Relaxed surfaces of Fe4Sb2O9 (P321)

Miller indices refer to the conventional cell with roughly a = 5.1 Å, c = 9.4 Å. A slab's termination, or an adsorbate's site, needn't be the most stable one. Unless it was free, the lattice is the bulk crystal's, which may come from another functional.

A (0001) slab (8 Fe, 18 O and 4 Sb atoms), relaxed in r2SCAN+U:
30
Lattice="5.0645 0 0 -2.5323 4.386 0 0 0 30.2326" pbc="T T F"
Sb 0 2.924 7.139
O 3.342 0.05 8.095
O 0.905 1.466 8.095
O 3.35 2.869 8.095
Fe 0 0 8.996
Fe 2.532 1.462 9.407
O 1.577 0 10.368
O -0.788 1.365 10.368
O 1.744 3.021 10.368
Fe 0 2.924 11.329
Fe 0 0 11.74
O 0.817 1.516 12.641
O -1.628 2.921 12.641
O 0.811 4.335 12.641
Sb 2.532 1.462 13.597
Sb 0 2.924 16.635
O 3.343 0.051 17.592
O 0.905 1.465 17.592
O 3.349 2.87 17.592
Fe 0 0 18.493
Fe 2.532 1.462 18.904
O 1.577 0 19.865
O -0.788 1.365 19.865
O 1.744 3.021 19.865
Fe 0 2.924 20.825
Fe 0 0 21.237
O 0.818 1.517 22.138
O -1.628 2.92 22.138
O 0.81 4.336 22.138
Sb 2.532 1.462 23.094
